Relaxed structures from a DFT study of NH3 adsorbed on Ru(0001) precovered with 9.8 NH per nm²

They can include metastable forms and reference structures, such as a clean host or a free molecule. Learned potentials proposed many of the starting structures, and made any amorphous part.

A slab (H13N11Ru64), relaxed in rev-vdW-DF2 with the first 32 atoms held:
88
Lattice="10.8425 0 0 -5.4212 9.3898 0 0 0 25" pbc="T T F"
Ru 0 1.565 6
Ru 2.711 1.565 6
Ru 5.421 1.565 6
Ru 8.132 1.565 6
Ru -1.355 3.912 6
Ru 1.355 3.912 6
Ru 4.066 3.912 6
Ru 6.777 3.912 6
Ru -2.711 6.26 6
Ru 0 6.26 6
Ru 2.711 6.26 6
Ru 5.421 6.26 6
Ru -4.066 8.607 6
Ru -1.355 8.607 6
Ru 1.355 8.607 6
Ru 4.066 8.607 6
Ru 1.355 0.783 8.138
Ru 4.066 0.783 8.138
Ru 6.777 0.783 8.138
Ru 9.487 0.783 8.138
Ru 0 3.13 8.138
Ru 2.711 3.13 8.138
Ru 5.421 3.13 8.138
Ru 8.132 3.13 8.138
Ru -1.355 5.477 8.138
Ru 1.355 5.477 8.138
Ru 4.066 5.477 8.138
Ru 6.777 5.477 8.138
Ru -2.711 7.825 8.138
Ru 0 7.825 8.138
Ru 2.711 7.825 8.138
Ru 5.421 7.825 8.138
Ru 2.7 1.546 10.225
Ru 8.126 1.556 10.245
Ru 6.764 3.921 10.236
Ru -2.712 6.256 10.237
Ru -0.01 6.274 10.231
Ru -4.06 8.635 10.216
Ru 1.328 8.613 10.239
Ru 0.027 1.549 10.265
Ru 5.431 1.559 10.263
Ru -1.373 3.935 10.298
Ru 1.366 3.916 10.264
Ru 4.063 3.907 10.27
Ru 2.71 6.257 10.284
Ru 5.429 6.257 10.272
Ru -1.357 8.607 10.345
Ru 4.065 8.606 10.259
Ru 9.488 0.824 12.322
Ru -0.03 3.111 12.339
Ru 1.304 0.776 12.418
Ru 4.059 0.785 12.445
Ru 5.42 3.149 12.448
Ru 2.708 3.191 12.42
Ru -1.345 5.475 12.426
Ru 6.77 5.45 12.426
Ru -2.736 7.828 12.434
Ru 5.358 7.803 12.425
Ru 8.16 3.125 12.462
Ru 1.378 5.416 12.461
Ru 4.005 5.506 12.525
Ru 0.015 7.81 12.463
Ru 2.773 7.817 12.477
Ru 6.794 0.764 12.559
N 2.642 1.606 13.631
N 5.363 1.582 13.7
N 8.291 1.567 13.721
N 6.765 3.933 13.68
N 0.018 6.187 13.678
N -2.715 6.259 13.651
N 1.388 8.537 13.709
N -4.141 8.611 13.656
N 2.684 4.643 13.788
N 4.103 7.082 13.783
N -0.015 3.094 14.542
H 2.706 1.579 14.658
H 5.361 1.598 14.729
H 8.179 1.565 14.745
H 6.767 3.913 14.708
H 0.019 6.245 14.705
H -2.723 6.252 14.679
H 1.394 8.537 14.738
H -4.135 8.58 14.683
H -0.223 2.138 14.843
H 2.742 4.673 14.815
H 4.118 7.105 14.81
H 0.902 3.387 14.889
H -0.744 3.736 14.867

A slab (H13N11Ru64), relaxed in rev-vdW-DF2 with the first 32 atoms held:
88
Lattice="10.8425 0 0 -5.4212 9.3898 0 0 0 25" pbc="T T F"
Ru 0 1.565 6
Ru 2.711 1.565 6
Ru 5.421 1.565 6
Ru 8.132 1.565 6
Ru -1.355 3.912 6
Ru 1.355 3.912 6
Ru 4.066 3.912 6
Ru 6.777 3.912 6
Ru -2.711 6.26 6
Ru 0 6.26 6
Ru 2.711 6.26 6
Ru 5.421 6.26 6
Ru -4.066 8.607 6
Ru -1.355 8.607 6
Ru 1.355 8.607 6
Ru 4.066 8.607 6
Ru 1.355 0.783 8.138
Ru 4.066 0.783 8.138
Ru 6.777 0.783 8.138
Ru 9.487 0.783 8.138
Ru 0 3.13 8.138
Ru 2.711 3.13 8.138
Ru 5.421 3.13 8.138
Ru 8.132 3.13 8.138
Ru -1.355 5.477 8.138
Ru 1.355 5.477 8.138
Ru 4.066 5.477 8.138
Ru 6.777 5.477 8.138
Ru -2.711 7.825 8.138
Ru 0 7.825 8.138
Ru 2.711 7.825 8.138
Ru 5.421 7.825 8.138
Ru 2.736 1.568 10.233
Ru 8.108 1.567 10.235
Ru -2.698 6.262 10.23
Ru 2.695 6.26 10.229
Ru 0.002 1.548 10.274
Ru 5.417 1.527 10.259
Ru -1.368 3.933 10.267
Ru 1.362 3.932 10.266
Ru 4.061 3.923 10.259
Ru 6.779 3.921 10.26
Ru 5.419 6.248 10.253
Ru 0 6.257 10.266
Ru -4.052 8.604 10.267
Ru -1.365 8.622 10.288
Ru 1.36 8.622 10.284
Ru 4.048 8.601 10.27
Ru 2.663 3.105 12.324
Ru 8.176 3.104 12.325
Ru -0.002 3.171 12.33
Ru 5.42 7.913 12.341
Ru 5.422 3.212 12.433
Ru -1.392 5.41 12.446
Ru 1.396 5.412 12.447
Ru 4.119 5.447 12.437
Ru 6.718 5.446 12.433
Ru 9.544 0.749 12.471
Ru 1.298 0.751 12.466
Ru -2.743 7.805 12.455
Ru 2.744 7.804 12.459
Ru 4.017 0.804 12.556
Ru 6.824 0.805 12.554
Ru 0 7.821 12.576
N 2.577 1.675 13.705
N 5.422 1.677 13.681
N 8.264 1.675 13.707
N 0.001 6.096 13.678
N -2.787 6.193 13.664
N 2.787 6.194 13.672
N -1.448 8.593 13.733
N 1.449 8.595 13.732
N 5.421 4.707 13.766
N 5.423 9.321 13.787
N -0.001 3.134 14.535
H 2.62 1.578 14.73
H 8.218 1.581 14.731
H 5.423 1.71 14.71
H 0.005 6.15 14.707
H -2.787 6.208 14.691
H 2.79 6.207 14.7
H 5.422 4.712 14.793
H -1.461 8.589 14.764
H 1.465 8.595 14.763
H 5.428 9.265 14.814
H -0.009 2.162 14.857
H -0.841 3.624 14.857
H 0.847 3.61 14.856

A slab (H13N11Ru64), relaxed in rev-vdW-DF2 with the first 32 atoms held:
88
Lattice="10.8425 0 0 -5.4212 9.3898 0 0 0 25" pbc="T T F"
Ru 0 1.565 6
Ru 2.711 1.565 6
Ru 5.421 1.565 6
Ru 8.132 1.565 6
Ru -1.355 3.912 6
Ru 1.355 3.912 6
Ru 4.066 3.912 6
Ru 6.777 3.912 6
Ru -2.711 6.26 6
Ru 0 6.26 6
Ru 2.711 6.26 6
Ru 5.421 6.26 6
Ru -4.066 8.607 6
Ru -1.355 8.607 6
Ru 1.355 8.607 6
Ru 4.066 8.607 6
Ru 1.355 0.783 8.138
Ru 4.066 0.783 8.138
Ru 6.777 0.783 8.138
Ru 9.487 0.783 8.138
Ru 0 3.13 8.138
Ru 2.711 3.13 8.138
Ru 5.421 3.13 8.138
Ru 8.132 3.13 8.138
Ru -1.355 5.477 8.138
Ru 1.355 5.477 8.138
Ru 4.066 5.477 8.138
Ru 6.777 5.477 8.138
Ru -2.711 7.825 8.138
Ru 0 7.825 8.138
Ru 2.711 7.825 8.138
Ru 5.421 7.825 8.138
Ru 2.706 1.585 10.22
Ru 8.135 1.584 10.22
Ru -0.002 6.228 10.219
Ru 0.001 1.546 10.271
Ru 5.422 1.564 10.303
Ru -1.388 3.919 10.311
Ru 1.385 3.914 10.308
Ru 4.032 3.915 10.258
Ru 6.805 3.914 10.258
Ru -2.71 6.242 10.255
Ru 2.717 6.241 10.254
Ru 5.419 6.232 10.259
Ru -4.072 8.627 10.259
Ru -1.353 8.615 10.267
Ru 1.352 8.617 10.267
Ru 4.072 8.623 10.258
Ru -2.711 7.793 12.324
Ru 2.708 7.794 12.325
Ru 1.308 0.734 12.435
Ru 9.53 0.734 12.436
Ru 5.421 3.133 12.448
Ru -0.001 3.152 12.36
Ru 0 7.889 12.448
Ru 5.422 7.914 12.416
Ru 4.116 0.72 12.459
Ru 6.728 0.721 12.456
Ru 2.692 3.099 12.455
Ru 8.15 3.097 12.457
Ru -1.355 5.469 12.463
Ru 1.357 5.469 12.456
Ru 4.022 5.475 12.534
Ru 6.82 5.474 12.53
N 5.423 6.36 13.648
N 2.684 1.476 13.653
N 8.158 1.478 13.657
N 4.037 3.844 13.702
N 6.807 3.844 13.701
N 0.004 6.255 13.667
N -2.662 6.357 13.699
N 2.661 6.356 13.699
N 0 0 13.781
N 0.001 9.373 13.798
N 0.001 3.124 14.566
H 2.721 1.435 14.679
H 8.117 1.442 14.684
H 4.064 3.847 14.732
H 6.788 3.849 14.731
H -2.659 6.295 14.726
H 0.015 6.331 14.691
H 2.657 6.291 14.726
H 5.425 6.378 14.676
H 5.43 9.274 14.803
H 0.003 9.354 14.825
H -0.153 2.166 14.893
H 0.909 3.472 14.886
H -0.753 3.738 14.886

A slab (H13N11Ru64), relaxed in rev-vdW-DF2 with the first 32 atoms held:
88
Lattice="10.8425 0 0 -5.4212 9.3898 0 0 0 25" pbc="T T F"
Ru 0 1.565 6
Ru 2.711 1.565 6
Ru 5.421 1.565 6
Ru 8.132 1.565 6
Ru -1.355 3.912 6
Ru 1.355 3.912 6
Ru 4.066 3.912 6
Ru 6.777 3.912 6
Ru -2.711 6.26 6
Ru 0 6.26 6
Ru 2.711 6.26 6
Ru 5.421 6.26 6
Ru -4.066 8.607 6
Ru -1.355 8.607 6
Ru 1.355 8.607 6
Ru 4.066 8.607 6
Ru 1.355 0.783 8.138
Ru 4.066 0.783 8.138
Ru 6.777 0.783 8.138
Ru 9.487 0.783 8.138
Ru 0 3.13 8.138
Ru 2.711 3.13 8.138
Ru 5.421 3.13 8.138
Ru 8.132 3.13 8.138
Ru -1.355 5.477 8.138
Ru 1.355 5.477 8.138
Ru 4.066 5.477 8.138
Ru 6.777 5.477 8.138
Ru -2.711 7.825 8.138
Ru 0 7.825 8.138
Ru 2.711 7.825 8.138
Ru 5.421 7.825 8.138
Ru 0.002 1.581 10.213
Ru 5.418 1.582 10.213
Ru -0.023 6.261 10.23
Ru 5.446 6.261 10.23
Ru 1.342 8.615 10.249
Ru 4.079 8.616 10.248
Ru 2.709 1.549 10.257
Ru 8.133 1.569 10.31
Ru -1.328 3.923 10.266
Ru 1.327 3.902 10.278
Ru 4.093 3.904 10.277
Ru 6.745 3.923 10.268
Ru -2.715 6.226 10.264
Ru 2.71 6.235 10.262
Ru -4.069 8.62 10.268
Ru -1.352 8.62 10.269
Ru 0.034 7.766 12.323
Ru 5.385 7.765 12.323
Ru 2.711 7.906 12.318
Ru 1.405 0.747 12.443
Ru 4.016 0.749 12.446
Ru 5.416 3.07 12.449
Ru 2.711 3.209 12.357
Ru -2.709 7.907 12.44
Ru 6.827 0.706 12.459
Ru 9.442 0.706 12.463
Ru 0.006 3.073 12.453
Ru 8.132 3.14 12.454
Ru 1.412 5.447 12.471
Ru 4.002 5.45 12.486
Ru -1.296 5.478 12.557
Ru 6.713 5.476 12.567
N 0.02 1.464 13.661
N 5.413 1.46 13.658
N -1.317 3.838 13.708
N 6.739 3.828 13.709
N -2.709 6.355 13.674
N 0.132 6.359 13.712
N 5.29 6.363 13.72
N 2.71 0.011 13.777
N 2.693 4.634 13.786
N 2.711 9.298 13.781
H 0.013 1.459 14.688
H 5.455 1.486 14.684
H -1.326 3.817 14.737
H 6.714 3.762 14.736
H 0.129 6.313 14.739
H 5.301 6.335 14.748
H -2.704 6.384 14.702
H 2.649 4.711 14.808
H 2.706 9.308 14.806
H -2.714 9.388 14.803
H 4.396 3.442 15.204
N 4.711 3.328 16.177
H 4.013 2.747 16.647
H 4.665 4.25 16.618

A slab (H13N11Ru64), relaxed in rev-vdW-DF2 with the first 32 atoms held:
88
Lattice="10.8425 0 0 -5.4212 9.3898 0 0 0 25" pbc="T T F"
Ru 0 1.565 6
Ru 2.711 1.565 6
Ru 5.421 1.565 6
Ru 8.132 1.565 6
Ru -1.355 3.912 6
Ru 1.355 3.912 6
Ru 4.066 3.912 6
Ru 6.777 3.912 6
Ru -2.711 6.26 6
Ru 0 6.26 6
Ru 2.711 6.26 6
Ru 5.421 6.26 6
Ru -4.066 8.607 6
Ru -1.355 8.607 6
Ru 1.355 8.607 6
Ru 4.066 8.607 6
Ru 1.355 0.783 8.138
Ru 4.066 0.783 8.138
Ru 6.777 0.783 8.138
Ru 9.487 0.783 8.138
Ru 0 3.13 8.138
Ru 2.711 3.13 8.138
Ru 5.421 3.13 8.138
Ru 8.132 3.13 8.138
Ru -1.355 5.477 8.138
Ru 1.355 5.477 8.138
Ru 4.066 5.477 8.138
Ru 6.777 5.477 8.138
Ru -2.711 7.825 8.138
Ru 0 7.825 8.138
Ru 2.711 7.825 8.138
Ru 5.421 7.825 8.138
Ru 0.002 1.581 10.213
Ru 5.418 1.583 10.216
Ru -0.023 6.261 10.229
Ru 5.447 6.262 10.228
Ru 1.342 8.616 10.249
Ru 4.079 8.617 10.248
Ru 2.708 1.549 10.252
Ru 8.132 1.57 10.31
Ru -1.328 3.923 10.267
Ru 1.327 3.903 10.278
Ru 4.094 3.9 10.279
Ru 6.744 3.922 10.271
Ru -2.714 6.226 10.264
Ru 2.71 6.235 10.26
Ru -4.07 8.62 10.267
Ru -1.352 8.619 10.268
Ru 0.034 7.766 12.323
Ru 5.383 7.764 12.324
Ru 2.712 7.905 12.315
Ru 1.404 0.749 12.442
Ru 4.013 0.747 12.44
Ru 2.71 3.213 12.359
Ru -2.71 7.907 12.437
Ru 6.828 0.704 12.46
Ru 9.442 0.706 12.463
Ru 0.007 3.074 12.452
Ru 5.414 3.071 12.465
Ru 8.133 3.141 12.457
Ru 1.414 5.45 12.475
Ru 4.003 5.449 12.473
Ru -1.294 5.479 12.558
Ru 6.713 5.478 12.564
N 5.408 1.447 13.658
N 0.02 1.465 13.661
N -1.314 3.838 13.709
N 6.745 3.837 13.716
N -2.71 6.356 13.672
N 0.132 6.361 13.714
N 5.285 6.358 13.716
N 2.708 0.01 13.775
N 2.702 4.638 13.778
N 2.713 9.294 13.781
H 5.42 1.415 14.685
H 0.014 1.46 14.688
H -1.311 3.819 14.738
H 6.786 3.823 14.745
H 0.135 6.312 14.741
H 5.273 6.311 14.743
H -2.708 6.391 14.7
H 2.738 4.675 14.804
H 2.715 9.288 14.806
H -2.715 9.379 14.801
H 4.454 3.363 15.241
H 3.404 2.565 16.209
N 4.045 3.362 16.184
H 4.79 3.171 16.858

A slab (H10N10Ru64), relaxed in rev-vdW-DF2 with the first 32 atoms held:
84
Lattice="10.8425 0 0 -5.4212 9.3898 0 0 0 25" pbc="T T F"
Ru 0 1.565 6
Ru 2.711 1.565 6
Ru 5.421 1.565 6
Ru 8.132 1.565 6
Ru -1.355 3.912 6
Ru 1.355 3.912 6
Ru 4.066 3.912 6
Ru 6.777 3.912 6
Ru -2.711 6.26 6
Ru 0 6.26 6
Ru 2.711 6.26 6
Ru 5.421 6.26 6
Ru -4.066 8.607 6
Ru -1.355 8.607 6
Ru 1.355 8.607 6
Ru 4.066 8.607 6
Ru 1.355 0.783 8.138
Ru 4.066 0.783 8.138
Ru 6.777 0.783 8.138
Ru 9.487 0.783 8.138
Ru 0 3.13 8.138
Ru 2.711 3.13 8.138
Ru 5.421 3.13 8.138
Ru 8.132 3.13 8.138
Ru -1.355 5.477 8.138
Ru 1.355 5.477 8.138
Ru 4.066 5.477 8.138
Ru 6.777 5.477 8.138
Ru -2.711 7.825 8.138
Ru 0 7.825 8.138
Ru 2.711 7.825 8.138
Ru 5.421 7.825 8.138
Ru 2.74 1.571 10.233
Ru 8.104 1.571 10.235
Ru -2.698 6.264 10.229
Ru 2.696 6.263 10.228
Ru 5.416 1.527 10.262
Ru 0.001 1.552 10.274
Ru -1.365 3.93 10.261
Ru 1.358 3.929 10.259
Ru 4.062 3.925 10.259
Ru 6.777 3.921 10.259
Ru 0 6.261 10.266
Ru 5.419 6.251 10.252
Ru -4.053 8.603 10.268
Ru -1.364 8.623 10.291
Ru 1.358 8.623 10.288
Ru 4.048 8.6 10.271
Ru 2.652 3.11 12.331
Ru 8.187 3.109 12.33
Ru -0.002 3.186 12.298
Ru 5.423 3.213 12.432
Ru 4.12 5.447 12.438
Ru 6.72 5.446 12.434
Ru 5.421 7.914 12.351
Ru 1.287 0.761 12.464
Ru 9.557 0.758 12.467
Ru -1.386 5.399 12.451
Ru 1.394 5.401 12.451
Ru -2.74 7.805 12.459
Ru 2.742 7.804 12.464
Ru 4.015 0.806 12.568
Ru 6.828 0.807 12.566
Ru 0.001 7.818 12.593
N 2.559 1.683 13.7
N 5.423 1.683 13.688
N 8.286 1.685 13.701
N 0.003 6.081 13.68
N -2.782 6.187 13.664
N 2.785 6.189 13.672
N -1.452 8.594 13.743
N 1.453 8.597 13.743
N 5.422 4.707 13.766
N 5.424 9.33 13.783
H 2.544 1.653 14.728
H 5.424 1.726 14.716
H 8.3 1.655 14.728
H 0.006 6.051 14.707
H -2.776 6.185 14.691
H 2.782 6.185 14.699
H 5.424 4.712 14.793
H -1.475 8.589 14.773
H 1.48 8.595 14.773
H 5.426 9.38 14.807
